Relaxed structures from a DFT study of Ti(CH3CH(CH3)O)(CH3C(CH3)O) adsorbed on Si/Ti-terminated C54-TiSi2(131) (axes a < b < c)

They can include metastable forms and reference structures, such as a clean host or a free molecule. Learned potentials proposed many of the starting structures, and made any amorphous part.

A slab (C6H13O2Si48Ti25), relaxed in rev-vdW-DF2 with the first 36 atoms held:
94
Lattice="11.2998 0 0 -0.3276 9.7828 0 0 0 25" pbc="T T F"
Ti 2.534 0.134 6.02
Si -0.004 1.211 6
Si 8.731 2.317 6.04
Ti 6.192 3.394 6.02
Si 3.653 4.472 6
Si 1.088 5.578 6.04
Ti 9.849 6.655 6.02
Si 7.311 7.733 6
Si 4.746 8.839 6.04
Si 6.667 0.95 6.575
Si 4.103 2.057 6.615
Ti 1.564 3.134 6.596
Si 10.325 4.211 6.575
Si 7.76 5.317 6.615
Ti 5.221 6.395 6.596
Si 2.682 7.472 6.575
Si 0.117 8.578 6.615
Ti 8.879 9.656 6.596
Si 4.083 0.167 8.302
Si 1.518 1.274 8.342
Ti 10.279 2.351 8.322
Si 7.74 3.428 8.302
Si 5.175 4.535 8.342
Ti 2.636 5.612 8.322
Si 0.098 6.689 8.302
Si 8.832 7.796 8.342
Ti 6.294 8.873 8.322
Si 8.189 1.013 8.918
Ti 5.651 2.09 8.898
Si 3.112 3.168 8.878
Si 0.547 4.274 8.918
Ti 9.308 5.351 8.898
Si 6.769 6.428 8.878
Si 4.204 7.535 8.918
Ti 1.666 8.612 8.898
Si 10.427 9.69 8.878
Si 0.525 2.375 10.612
Si 9.279 3.491 10.637
Si 4.159 5.657 10.612
Si 7.83 8.91 10.625
Si 5.592 0.274 10.698
Ti 3.045 1.333 10.691
Ti 6.707 4.594 10.669
Si 1.605 6.78 10.685
Ti 10.36 7.851 10.672
Ti 9.739 1.028 11.206
Si 7.235 2.158 11.208
Ti 2.084 4.297 11.188
Si 10.878 5.399 11.189
Ti 5.742 7.573 11.208
Si 3.241 8.667 11.169
Si 4.611 3.27 11.283
Si 8.274 6.514 11.313
Si 0.621 9.776 11.277
Si 8.374 4.494 12.837
Ti 7.137 0.298 12.897
Si 4.681 1.318 12.947
Ti 10.799 3.501 12.856
Si 5.606 5.748 12.948
Ti 3.126 6.803 12.893
Si 0.677 7.779 12.885
Si 1.975 2.477 12.994
Si 9.283 8.989 13.017
Ti 2.544 0 13.435
Si -0.021 1.026 13.492
Si 3.558 4.322 13.47
Si 1.114 5.312 13.501
Si 7.18 7.649 13.529
Si 4.707 8.672 13.496
Si 8.829 2.031 13.56
Ti 6.218 3.35 13.622
Ti 9.848 6.488 13.619
Ti 7.439 5.533 15.002
O 6.455 3.814 15.464
O 9.261 6.165 15.501
H -0.059 7.936 16.104
H 4.806 5.697 16.422
H 0.499 6.257 16.379
H 8.807 8.564 16.646
C 6.634 4.532 16.676
C 9.698 6.595 16.82
C -0.155 7.054 16.761
H 8.393 3.383 17.211
C 5.325 5.092 17.186
H 7.717 7.328 17.342
C 8.759 7.688 17.312
H 4.631 4.28 17.48
H 9.618 5.708 17.472
C 7.457 3.745 17.664
H 0.191 7.335 17.767
H 6.902 2.86 18.032
H 5.5 5.73 18.065
H 9.039 8.003 18.329
H 7.709 4.369 18.535

A slab (C6H13O2Si48Ti25), relaxed in rev-vdW-DF2 with the first 36 atoms held:
94
Lattice="11.2998 0 0 -0.3276 9.7828 0 0 0 25" pbc="T T F"
Ti 2.534 0.134 6.02
Si -0.004 1.211 6
Si 8.731 2.317 6.04
Ti 6.192 3.394 6.02
Si 3.653 4.472 6
Si 1.088 5.578 6.04
Ti 9.849 6.655 6.02
Si 7.311 7.733 6
Si 4.746 8.839 6.04
Si 6.667 0.95 6.575
Si 4.103 2.057 6.615
Ti 1.564 3.134 6.596
Si 10.325 4.211 6.575
Si 7.76 5.317 6.615
Ti 5.221 6.395 6.596
Si 2.682 7.472 6.575
Si 0.117 8.578 6.615
Ti 8.879 9.656 6.596
Si 4.083 0.167 8.302
Si 1.518 1.274 8.342
Ti 10.279 2.351 8.322
Si 7.74 3.428 8.302
Si 5.175 4.535 8.342
Ti 2.636 5.612 8.322
Si 0.098 6.689 8.302
Si 8.832 7.796 8.342
Ti 6.294 8.873 8.322
Si 8.189 1.013 8.918
Ti 5.651 2.09 8.898
Si 3.112 3.168 8.878
Si 0.547 4.274 8.918
Ti 9.308 5.351 8.898
Si 6.769 6.428 8.878
Si 4.204 7.535 8.918
Ti 1.666 8.612 8.898
Si 10.427 9.69 8.878
Si 5.619 0.228 10.635
Si 0.502 2.396 10.612
Si 4.172 5.647 10.624
Si 7.839 8.896 10.612
Ti 3.05 1.33 10.668
Si 9.247 3.521 10.687
Ti 6.705 4.59 10.668
Si 1.605 6.795 10.697
Ti 10.36 7.855 10.69
Ti 9.726 1.037 11.188
Si 7.219 2.139 11.184
Ti 2.085 4.313 11.216
Si 10.882 5.409 11.172
Ti 5.753 7.55 11.208
Si 3.249 8.676 11.208
Si 0.955 0.009 11.286
Si 4.615 3.255 11.316
Si 8.264 6.515 11.277
Ti 7.139 0.241 12.85
Si 4.704 1.238 12.832
Si 1.964 2.479 12.944
Ti 10.77 3.545 12.89
Si 8.314 4.526 12.894
Ti 3.153 6.814 12.897
Si 0.695 7.838 12.948
Si 5.631 5.724 13.014
Si 9.293 9.001 12.997
Ti 9.858 6.522 13.437
Si 11.199 1.067 13.473
Si 8.75 2.065 13.481
Si 3.552 4.379 13.543
Si 1.046 5.418 13.496
Si 7.292 7.551 13.495
Ti 2.558 0.085 13.621
Ti 6.186 3.212 13.62
Si 4.838 8.558 13.557
Ti 3.788 2.261 15.032
O 2.761 0.539 15.476
O 5.623 2.82 15.507
H 1.865 3.09 15.953
H 7.734 1.195 16.186
H 8.108 3.728 16.158
C 2.931 1.297 16.656
H 0.823 1.889 16.697
H 6.183 0.538 16.764
C 1.837 2.326 16.783
C 6.304 2.707 16.792
H 6.826 4.815 16.769
C 6.93 1.329 16.926
C 7.313 3.839 16.913
H 5.519 2.833 17.558
H 3.811 9.57 17.595
H 1.933 2.888 17.722
C 3.328 0.484 17.85
H 7.356 1.206 17.934
H 7.781 3.822 17.909
H 2.151 9.667 18.23
H 3.671 1.135 18.668

A slab (C6H13O2Si48Ti25), relaxed in rev-vdW-DF2 with the first 36 atoms held:
94
Lattice="11.2998 0 0 -0.3276 9.7828 0 0 0 25" pbc="T T F"
Ti 2.534 0.134 6.02
Si -0.004 1.211 6
Si 8.731 2.317 6.04
Ti 6.192 3.394 6.02
Si 3.653 4.472 6
Si 1.088 5.578 6.04
Ti 9.849 6.655 6.02
Si 7.311 7.733 6
Si 4.746 8.839 6.04
Si 6.667 0.95 6.575
Si 4.103 2.057 6.615
Ti 1.564 3.134 6.596
Si 10.325 4.211 6.575
Si 7.76 5.317 6.615
Ti 5.221 6.395 6.596
Si 2.682 7.472 6.575
Si 0.117 8.578 6.615
Ti 8.879 9.656 6.596
Si 4.083 0.167 8.302
Si 1.518 1.274 8.342
Ti 10.279 2.351 8.322
Si 7.74 3.428 8.302
Si 5.175 4.535 8.342
Ti 2.636 5.612 8.322
Si 0.098 6.689 8.302
Si 8.832 7.796 8.342
Ti 6.294 8.873 8.322
Si 8.189 1.013 8.918
Ti 5.651 2.09 8.898
Si 3.112 3.168 8.878
Si 0.547 4.274 8.918
Ti 9.308 5.351 8.898
Si 6.769 6.428 8.878
Si 4.204 7.535 8.918
Ti 1.666 8.612 8.898
Si 10.427 9.69 8.878
Si 5.62 0.229 10.635
Si 0.503 2.396 10.612
Si 4.173 5.648 10.625
Si 7.84 8.895 10.611
Ti 3.05 1.331 10.669
Si 9.247 3.521 10.687
Ti 6.704 4.59 10.671
Si 1.606 6.795 10.697
Ti 10.361 7.855 10.69
Ti 9.727 1.036 11.185
Si 7.22 2.139 11.184
Ti 2.086 4.314 11.214
Si 10.883 5.408 11.171
Ti 5.753 7.55 11.207
Si 3.249 8.676 11.208
Si 0.955 0.008 11.286
Si 4.616 3.253 11.315
Si 8.264 6.514 11.277
Ti 7.14 0.241 12.85
Si 4.705 1.233 12.833
Si 1.96 2.488 12.948
Ti 10.77 3.545 12.89
Si 8.314 4.526 12.898
Ti 3.153 6.814 12.898
Si 0.697 7.838 12.949
Si 5.631 5.723 13.013
Si 9.29 8.999 12.993
Ti 9.86 6.522 13.438
Si 11.199 1.065 13.468
Si 8.753 2.064 13.478
Si 3.55 4.382 13.548
Si 1.05 5.412 13.495
Si 7.291 7.55 13.494
Ti 2.554 0.091 13.623
Ti 6.19 3.212 13.618
Si 4.838 8.557 13.557
Ti 3.783 2.268 15.029
O 2.758 0.572 15.47
O 5.625 2.803 15.504
H 1.237 2.723 16.128
H 7.857 1.323 16.198
H 8.035 3.867 16.169
H 6.346 0.545 16.724
C 2.844 1.331 16.668
C 6.307 2.719 16.793
H 6.685 4.858 16.798
C 7.028 1.387 16.918
C 7.236 3.915 16.928
C 1.547 2.058 16.956
H 0.714 1.344 17.113
H 3.983 9.753 17.491
H 5.512 2.783 17.556
C 3.415 0.525 17.804
H 7.436 1.278 17.934
H 1.656 2.677 17.859
H 7.708 3.916 17.922
H 2.35 9.569 18.176
H 3.686 1.179 18.646

A slab (C6H13O2Si48Ti25), relaxed in rev-vdW-DF2 with the first 36 atoms held:
94
Lattice="11.2998 0 0 -0.3276 9.7828 0 0 0 25" pbc="T T F"
Ti 2.534 0.134 6.02
Si -0.004 1.211 6
Si 8.731 2.317 6.04
Ti 6.192 3.394 6.02
Si 3.653 4.472 6
Si 1.088 5.578 6.04
Ti 9.849 6.655 6.02
Si 7.311 7.733 6
Si 4.746 8.839 6.04
Si 6.667 0.95 6.575
Si 4.103 2.057 6.615
Ti 1.564 3.134 6.596
Si 10.325 4.211 6.575
Si 7.76 5.317 6.615
Ti 5.221 6.395 6.596
Si 2.682 7.472 6.575
Si 0.117 8.578 6.615
Ti 8.879 9.656 6.596
Si 4.083 0.167 8.302
Si 1.518 1.274 8.342
Ti 10.279 2.351 8.322
Si 7.74 3.428 8.302
Si 5.175 4.535 8.342
Ti 2.636 5.612 8.322
Si 0.098 6.689 8.302
Si 8.832 7.796 8.342
Ti 6.294 8.873 8.322
Si 8.189 1.013 8.918
Ti 5.651 2.09 8.898
Si 3.112 3.168 8.878
Si 0.547 4.274 8.918
Ti 9.308 5.351 8.898
Si 6.769 6.428 8.878
Si 4.204 7.535 8.918
Ti 1.666 8.612 8.898
Si 10.427 9.69 8.878
Si 0.525 2.375 10.612
Si 9.28 3.49 10.636
Si 4.159 5.657 10.612
Si 7.83 8.91 10.625
Si 5.592 0.273 10.698
Ti 3.046 1.333 10.691
Ti 6.707 4.594 10.669
Si 1.606 6.78 10.685
Ti 10.361 7.851 10.671
Ti 9.74 1.029 11.205
Si 7.235 2.158 11.208
Ti 2.085 4.297 11.188
Si 10.879 5.399 11.188
Ti 5.742 7.573 11.209
Si 3.241 8.668 11.17
Si 4.612 3.27 11.283
Si 8.274 6.514 11.313
Si 0.621 9.776 11.276
Si 8.375 4.494 12.836
Ti 7.138 0.298 12.896
Si 4.682 1.318 12.947
Ti 10.8 3.501 12.856
Si 5.607 5.748 12.949
Ti 3.127 6.803 12.894
Si 0.679 7.779 12.883
Si 1.976 2.477 12.994
Si 9.284 8.99 13.017
Ti 2.545 0 13.435
Si -0.021 1.025 13.492
Si 3.559 4.322 13.471
Si 1.115 5.312 13.5
Si 7.18 7.649 13.53
Si 4.708 8.672 13.496
Si 8.831 2.03 13.56
Ti 6.22 3.349 13.622
Ti 9.85 6.488 13.618
Ti 7.445 5.529 15.001
O 6.461 3.812 15.462
O 9.268 6.169 15.499
H -0.046 7.938 16.089
H 0.507 6.261 16.379
H 4.842 5.674 16.504
H 8.82 8.577 16.625
C 6.677 4.507 16.682
C 9.706 6.608 16.814
C -0.146 7.063 16.753
H 8.455 3.355 17.143
C 5.383 5.056 17.241
H 7.726 7.348 17.329
C 8.769 7.706 17.298
H 4.699 4.238 17.541
H 9.624 5.725 17.474
C 7.528 3.699 17.629
H 0.199 7.351 17.757
H 6.987 2.801 17.986
H 5.584 5.678 18.126
H 9.048 8.028 18.312
H 7.798 4.301 18.51

A slab (C6H13O2Si48Ti25), relaxed in rev-vdW-DF2 with the first 36 atoms held:
94
Lattice="11.2998 0 0 -0.3276 9.7828 0 0 0 25" pbc="T T F"
Ti 2.534 0.134 6.02
Si -0.004 1.211 6
Si 8.731 2.317 6.04
Ti 6.192 3.394 6.02
Si 3.653 4.472 6
Si 1.088 5.578 6.04
Ti 9.849 6.655 6.02
Si 7.311 7.733 6
Si 4.746 8.839 6.04
Si 6.667 0.95 6.575
Si 4.103 2.057 6.615
Ti 1.564 3.134 6.596
Si 10.325 4.211 6.575
Si 7.76 5.317 6.615
Ti 5.221 6.395 6.596
Si 2.682 7.472 6.575
Si 0.117 8.578 6.615
Ti 8.879 9.656 6.596
Si 4.083 0.167 8.302
Si 1.518 1.274 8.342
Ti 10.279 2.351 8.322
Si 7.74 3.428 8.302
Si 5.175 4.535 8.342
Ti 2.636 5.612 8.322
Si 0.098 6.689 8.302
Si 8.832 7.796 8.342
Ti 6.294 8.873 8.322
Si 8.189 1.013 8.918
Ti 5.651 2.09 8.898
Si 3.112 3.168 8.878
Si 0.547 4.274 8.918
Ti 9.308 5.351 8.898
Si 6.769 6.428 8.878
Si 4.204 7.535 8.918
Ti 1.666 8.612 8.898
Si 10.427 9.69 8.878
Si 0.522 2.379 10.61
Si 9.275 3.497 10.646
Si 4.161 5.658 10.621
Si 7.834 8.906 10.616
Si 5.591 0.267 10.69
Ti 3.044 1.333 10.685
Ti 6.705 4.602 10.689
Si 1.601 6.779 10.68
Ti 10.365 7.847 10.669
Ti 9.739 1.03 11.194
Si 7.231 2.159 11.204
Ti 2.08 4.3 11.192
Si 10.867 5.401 11.203
Ti 5.749 7.571 11.217
Si 3.24 8.668 11.167
Si 0.944 -0.001 11.275
Si 4.609 3.269 11.278
Si 8.283 6.511 11.32
Ti 7.132 0.283 12.882
Si 4.682 1.315 12.924
Ti 10.799 3.497 12.863
Si 8.374 4.494 12.871
Ti 3.12 6.81 12.886
Si 0.684 7.783 12.863
Si 1.972 2.474 12.984
Si 5.592 5.771 13.001
Si 9.278 8.989 12.982
Ti 2.218 9.781 13.428
Si -0.028 1.011 13.502
Si 8.818 2.021 13.537
Si 3.557 4.33 13.467
Si 1.114 5.32 13.501
Si 4.719 8.659 13.495
Ti 6.212 3.325 13.588
Si 7.246 7.646 13.555
Ti 9.828 6.476 13.662
Ti 7.454 5.569 15.065
H 10.82 7.527 15.088
O 6.535 3.84 15.471
C 9.409 5.997 16.011
C 10.243 7.257 16.035
H 4.754 1.882 16.124
H 11.094 4.621 16.1
H 9.62 8.134 16.255
H 6.436 1.328 16.367
H 9.524 3.843 16.37
H 4.155 4.346 16.616
C 10.105 4.76 16.561
O 8.153 6.186 16.637
C 5.647 1.984 16.764
C 6.108 3.43 16.801
H -0.232 7.183 16.765
C 5.029 4.387 17.285
H 5.401 5.424 17.317
H 7.001 3.519 17.446
H 10.231 4.867 17.655
H 5.389 1.645 17.778
H 4.709 4.116 18.302
